Relaxed structures from a DFT study of Cl at the coincidence interface of Cu(111) with O-terminated α-quartz SiO2(0001)

They can include metastable forms and reference structures, such as a clean host or a free molecule. Learned potentials proposed many of the starting structures, and made any amorphous part.

A slab (ClCu87O36Si15), relaxed in r2SCAN with the first 21 atoms held:
139
Lattice="7.585 4.3792 0 -7.585 4.3792 0 0 0 38.24" pbc="T T F"
Si -5.202 5.273 15.037
Si -0.145 5.273 15.037
Si 4.911 5.273 15.037
O -5.682 3.957 15.834
O -0.626 3.957 15.834
O 4.431 3.957 15.834
O -2.486 2.061 16.173
O 2.571 2.061 16.173
O 0.042 6.44 16.173
Cu -2.304 3.803 17.198
Cu 2.752 3.803 17.198
Cu 0.224 8.182 17.198
Cu -1.096 1.52 17.548
Cu -3.625 5.899 17.548
Cu 1.432 5.899 17.548
Cu 1.357 1.556 17.64
Cu -4.838 3.718 17.564
Cu 0.218 3.717 17.564
Cu 5.275 3.717 17.564
Cu -1.172 5.935 17.64
Cu 3.885 5.936 17.64
O -0.528 1.843 6.507
O -3.056 6.224 6.508
O 2 6.223 6.508
O -0.757 3.023 7.582
O 4.302 3.023 7.585
O 1.771 7.402 7.583
Si -0.219 1.567 8.071
Si -2.747 5.945 8.072
Si 2.309 5.946 8.072
O 1.273 1.401 8.601
O -1.255 5.777 8.602
O 3.802 5.78 8.602
O -3.752 5.069 8.979
O 1.306 5.069 8.98
O 6.362 5.07 8.979
Si -5.201 5.304 9.667
Si -0.144 5.303 9.668
Si 4.912 5.305 9.667
O -5.661 3.916 10.358
O -0.602 3.914 10.359
O 4.453 3.916 10.358
O -2.517 2.097 10.778
O 2.541 2.096 10.777
O 0.011 6.475 10.778
Si -1.569 3.215 11.457
Si 3.487 3.215 11.456
Si 0.958 7.594 11.456
O -2.507 4.342 12.13
O 2.548 4.341 12.131
O 0.02 8.72 12.131
O -0.625 2.505 12.561
O -3.152 6.885 12.56
O 1.904 6.885 12.559
Si -0.14 1.125 13.244
Si -2.668 5.505 13.243
Si 2.389 5.505 13.243
O 1.289 1.38 13.95
O -1.239 5.76 13.949
O 3.818 5.76 13.949
O -3.767 5.026 14.327
O 1.29 5.026 14.327
O 6.346 5.025 14.328
Cu 0.137 0.809 19.529
Cu -1.119 3.028 19.549
Cu 3.939 3.026 19.55
Cu -2.391 5.189 19.53
Cu 2.665 5.188 19.53
Cu -3.619 3.045 19.563
Cu 1.436 3.045 19.562
Cu -4.9 5.201 19.615
Cu 0.158 5.2 19.615
Cu 5.212 5.2 19.614
Cu -1.091 7.425 19.562
Cu 1.409 7.406 19.55
Cu -2.376 2.299 21.629
Cu 0.149 2.293 21.617
Cu 2.68 2.3 21.628
Cu -6.181 4.484 21.628
Cu -3.634 4.486 21.647
Cu -1.123 4.485 21.629
Cu 1.423 4.484 21.649
Cu 3.932 4.482 21.63
Cu 6.478 4.487 21.648
Cu -2.376 6.672 21.617
Cu 0.151 6.678 21.628
Cu 2.68 6.671 21.616
Cu -1.114 1.572 23.702
Cu 1.415 1.569 23.691
Cu -4.906 3.756 23.687
Cu -2.372 3.757 23.702
Cu 0.15 3.756 23.691
Cu 2.683 3.753 23.709
Cu 5.207 3.757 23.692
Cu -1.109 5.948 23.697
Cu 1.417 5.948 23.694
Cu 3.945 5.944 23.692
Cu -3.637 5.951 23.694
Cu 0.153 8.136 23.701
Cu -3.636 3.026 25.749
Cu -4.904 5.224 25.749
Cu 0.148 0.844 25.761
Cu -1.112 3.033 25.77
Cu 1.413 3.026 25.764
Cu 3.949 3.027 25.77
Cu -2.369 5.223 25.762
Cu 0.156 5.218 25.767
Cu 2.682 5.213 25.762
Cu 5.206 5.218 25.767
Cu -1.111 7.412 25.765
Cu 1.414 7.406 25.754
Cu -2.37 2.301 27.843
Cu 0.153 2.304 27.829
Cu 2.684 2.307 27.839
Cu -6.166 4.494 27.797
Cu -3.635 4.493 27.796
Cu -1.106 4.496 27.83
Cu 1.423 4.487 27.828
Cu 3.948 4.489 27.831
Cu 6.475 4.495 27.828
Cu -2.367 6.682 27.829
Cu 0.153 6.68 27.841
Cu 2.685 6.68 27.798
Cu -4.903 3.764 29.811
Cu -1.093 1.564 29.907
Cu 1.41 1.596 29.882
Cu -2.352 3.759 29.887
Cu 0.154 3.762 29.87
Cu 2.684 3.781 29.91
Cu 5.211 3.763 29.87
Cu -1.126 5.942 29.911
Cu 1.405 5.935 29.882
Cu 3.961 5.934 29.887
Cu -3.63 5.975 29.88
Cu 0.133 8.138 29.885
Cu -6.172 4.508 31.779
Cu -3.634 4.508 31.779
Cu 2.68 6.682 31.78
Cl -4.905 3.769 33.588

A slab (ClCu86O36Si15), relaxed in r2SCAN with the first 21 atoms held:
138
Lattice="7.585 4.3792 0 -7.585 4.3792 0 0 0 38.24" pbc="T T F"
Si -5.202 5.273 15.037
Si -0.145 5.273 15.037
Si 4.911 5.273 15.037
O -5.682 3.957 15.834
O -0.626 3.957 15.834
O 4.431 3.957 15.834
O -2.486 2.061 16.173
O 2.571 2.061 16.173
O 0.042 6.44 16.173
Cu -2.304 3.803 17.198
Cu 2.752 3.803 17.198
Cu 0.224 8.182 17.198
Cu -1.096 1.52 17.548
Cu -3.625 5.899 17.548
Cu 1.432 5.899 17.548
Cu 1.357 1.556 17.64
Cu -4.838 3.718 17.564
Cu 0.218 3.717 17.564
Cu 5.275 3.717 17.564
Cu -1.172 5.935 17.64
Cu 3.885 5.936 17.64
O -0.529 1.846 6.506
O -3.057 6.227 6.507
O 1.999 6.227 6.507
O -0.756 3.024 7.584
O 4.301 3.026 7.585
O 1.771 7.404 7.585
Si -0.219 1.567 8.07
Si -2.747 5.948 8.07
Si 2.309 5.947 8.07
O 1.274 1.399 8.599
O -1.254 5.779 8.598
O 3.802 5.78 8.599
O -3.751 5.071 8.978
O 1.305 5.071 8.978
O 6.362 5.07 8.978
Si -5.201 5.305 9.666
Si -0.144 5.305 9.666
Si 4.912 5.305 9.666
O -5.659 3.917 10.359
O -0.604 3.917 10.358
O 4.453 3.917 10.358
O -2.516 2.098 10.776
O 2.539 2.099 10.775
O 0.012 6.478 10.775
Si -1.569 3.216 11.456
Si 3.487 3.216 11.455
Si 0.959 7.595 11.455
O -2.508 4.34 12.132
O 2.549 4.341 12.132
O 0.02 8.72 12.131
O -0.624 2.505 12.559
O -3.153 6.884 12.559
O 1.903 6.884 12.56
Si -0.14 1.125 13.244
Si -2.668 5.504 13.244
Si 2.389 5.504 13.244
O 1.29 1.38 13.95
O -1.238 5.76 13.949
O 3.818 5.76 13.949
O -3.766 5.026 14.328
O 1.29 5.026 14.328
O 6.346 5.026 14.327
Cu 0.137 0.811 19.53
Cu 3.94 3.028 19.547
Cu -2.39 5.19 19.53
Cu 2.667 5.19 19.534
Cu 1.411 7.408 19.546
Cu -3.617 3.048 19.561
Cu -1.116 3.03 19.552
Cu 1.437 3.046 19.561
Cu -4.897 5.201 19.613
Cu 0.159 5.201 19.614
Cu 5.216 5.201 19.612
Cu -1.09 7.428 19.562
Cu -2.374 2.301 21.626
Cu 0.154 2.295 21.622
Cu 2.685 2.301 21.622
Cu -6.178 4.486 21.623
Cu -3.628 4.488 21.646
Cu -1.118 4.489 21.632
Cu 3.939 4.483 21.63
Cu -2.371 6.676 21.618
Cu 0.157 6.681 21.623
Cu 2.684 6.673 21.613
Cu 1.425 4.485 21.65
Cu 6.481 4.491 21.652
Cu -1.111 1.579 23.704
Cu 1.425 1.57 23.687
Cu -4.899 3.758 23.676
Cu -2.362 3.759 23.698
Cu 0.153 3.76 23.698
Cu 2.689 3.751 23.702
Cu 5.216 3.762 23.698
Cu 1.422 5.949 23.692
Cu 3.949 5.944 23.693
Cu -3.63 5.954 23.69
Cu -1.099 5.957 23.7
Cu 0.16 8.138 23.695
Cu 0.154 0.852 25.749
Cu -3.624 3.03 25.735
Cu -4.886 5.218 25.746
Cu 1.424 7.41 25.737
Cu -1.108 3.038 25.79
Cu 1.416 3.024 25.759
Cu 3.958 3.03 25.762
Cu -2.354 5.224 25.75
Cu 0.159 5.219 25.776
Cu 2.68 5.205 25.759
Cu 5.215 5.228 25.78
Cu -1.097 7.429 25.78
Cu 2.692 2.303 27.802
Cu -6.167 4.501 27.768
Cu -3.592 4.49 27.803
Cu 3.955 4.485 27.821
Cu -2.356 6.685 27.806
Cu 0.18 6.689 27.822
Cu 2.698 6.669 27.756
Cu -2.371 2.319 27.873
Cu 0.157 2.307 27.851
Cu -1.105 4.488 27.869
Cu 1.415 4.471 27.853
Cu 6.493 4.521 27.867
Cu -4.905 3.746 29.712
Cu 1.459 1.568 29.848
Cu -3.603 5.996 29.849
Cu -1.097 5.994 29.845
Cu -1.103 1.53 29.933
Cu 2.708 3.746 29.9
Cu 0.195 3.784 29.923
Cu 5.226 3.76 29.862
Cu 1.421 5.935 29.864
Cu 3.924 5.907 29.863
Cu 0.193 8.135 29.899
Cu -2.434 3.799 29.998
Cu -4.809 4.997 31.667
Cu 2.654 6.916 31.69
Cl -1.024 3.012 31.787

A slab (Cu87O36Si15), relaxed in r2SCAN with the first 21 atoms held:
138
Lattice="7.585 4.3792 0 -7.585 4.3792 0 0 0 38.24" pbc="T T F"
Si -5.202 5.273 15.037
Si -0.145 5.273 15.037
Si 4.911 5.273 15.037
O -5.682 3.957 15.834
O -0.626 3.957 15.834
O 4.431 3.957 15.834
O -2.486 2.061 16.173
O 2.571 2.061 16.173
O 0.042 6.44 16.173
Cu -2.304 3.803 17.198
Cu 2.752 3.803 17.198
Cu 0.224 8.182 17.198
Cu -1.096 1.52 17.548
Cu -3.625 5.899 17.548
Cu 1.432 5.899 17.548
Cu 1.357 1.556 17.64
Cu -4.838 3.718 17.564
Cu 0.218 3.717 17.564
Cu 5.275 3.717 17.564
Cu -1.172 5.935 17.64
Cu 3.885 5.936 17.64
O -0.528 1.848 6.503
O -3.056 6.227 6.503
O 2 6.228 6.503
O -0.758 3.026 7.58
O 4.298 3.025 7.58
O 1.77 7.405 7.581
Si -0.221 1.569 8.067
Si -2.749 5.948 8.067
Si 2.307 5.948 8.067
O 1.271 1.402 8.599
O -1.257 5.78 8.599
O 3.799 5.781 8.598
O -3.755 5.07 8.972
O 1.302 5.07 8.972
O 6.359 5.071 8.972
Si -5.202 5.305 9.663
Si -0.146 5.305 9.663
Si 4.911 5.306 9.663
O -5.661 3.917 10.356
O -0.604 3.917 10.356
O 4.453 3.917 10.356
O -2.516 2.098 10.773
O 2.541 2.098 10.773
O 0.013 6.477 10.773
Si -1.568 3.215 11.454
Si 3.488 3.215 11.454
Si 0.96 7.594 11.454
O -2.507 4.34 12.131
O 2.549 4.339 12.131
O 0.021 8.718 12.131
O -0.624 2.504 12.557
O -3.152 6.883 12.557
O 1.905 6.883 12.557
Si -0.14 1.125 13.243
Si -2.668 5.504 13.243
Si 2.389 5.504 13.243
O -1.239 5.76 13.95
O 3.817 5.76 13.95
O 1.289 1.381 13.95
O -3.767 5.027 14.327
O 1.29 5.027 14.327
O 6.346 5.026 14.327
Cu 0.136 0.809 19.53
Cu -1.119 3.027 19.549
Cu 3.937 3.026 19.549
Cu -2.392 5.188 19.53
Cu 2.665 5.189 19.532
Cu 1.41 7.406 19.55
Cu -3.621 3.045 19.562
Cu 1.436 3.045 19.563
Cu -4.901 5.201 19.615
Cu 0.158 5.199 19.615
Cu 5.214 5.198 19.614
Cu -1.092 7.424 19.564
Cu -2.378 2.297 21.621
Cu 0.15 2.291 21.618
Cu 2.679 2.299 21.628
Cu -6.183 4.483 21.628
Cu -3.635 4.486 21.645
Cu -1.124 4.483 21.627
Cu 3.934 4.48 21.631
Cu -2.377 6.67 21.619
Cu 0.153 6.676 21.627
Cu 2.679 6.67 21.618
Cu 1.424 4.485 21.652
Cu 6.479 4.483 21.652
Cu -1.116 1.569 23.694
Cu 1.415 1.567 23.693
Cu -4.909 3.756 23.683
Cu -2.375 3.752 23.693
Cu 0.15 3.757 23.688
Cu 2.685 3.753 23.713
Cu 5.208 3.75 23.696
Cu -1.106 5.946 23.694
Cu 1.42 5.948 23.704
Cu 3.946 5.942 23.691
Cu -3.642 5.951 23.695
Cu 0.155 8.128 23.707
Cu -3.645 3.027 25.741
Cu -2.375 5.218 25.743
Cu 0.147 0.836 25.75
Cu -1.113 3.029 25.752
Cu 1.414 3.028 25.762
Cu 3.949 3.024 25.781
Cu -4.906 5.218 25.756
Cu 0.159 5.216 25.77
Cu 2.687 5.217 25.774
Cu 5.206 5.209 25.764
Cu -1.11 7.401 25.778
Cu 1.421 7.407 25.77
Cu -2.381 2.299 27.799
Cu 0.147 2.302 27.811
Cu 2.676 2.296 27.83
Cu -6.173 4.5 27.815
Cu -3.637 4.489 27.802
Cu -1.106 4.492 27.804
Cu 1.43 4.484 27.838
Cu 3.949 4.486 27.85
Cu 6.478 4.486 27.828
Cu -2.374 6.661 27.838
Cu 0.17 6.679 27.839
Cu 2.696 6.682 27.831
Cu -4.945 3.75 29.846
Cu -2.351 3.791 29.819
Cu -1.122 1.531 29.853
Cu 1.366 1.601 29.89
Cu 2.69 3.742 29.91
Cu 5.215 3.741 29.872
Cu 0.176 3.779 29.874
Cu 1.436 5.941 29.889
Cu 3.954 5.927 29.913
Cu -3.632 5.963 29.89
Cu -1.089 5.953 29.878
Cu 0.151 8.133 29.89
Cu -1.168 2.976 31.714
Cu -3.587 3.187 31.745
Cu -4.942 5.192 31.736
